Relaxed crystal structures

Ca3ZnTe4 (P-43m), relaxed in r2SCAN+rVV10:
{"group": "P-43m", "cell": {"a": 6.804}, "sites": [["Ca", "3c", 0, 0.5, 0.5], ["Zn", "1a", 0, 0, 0], ["Te", "4e", 0.2277, 0.2277, 0.2277]]}

Ca3CdTe4 (P-43m), relaxed in r2SCAN+rVV10:
{"group": "P-43m", "cell": {"a": 6.917}, "sites": [["Ca", "3c", 0, 0.5, 0.5], ["Cd", "1a", 0, 0, 0], ["Te", "4e", 0.2385, 0.2385, 0.2385]]}
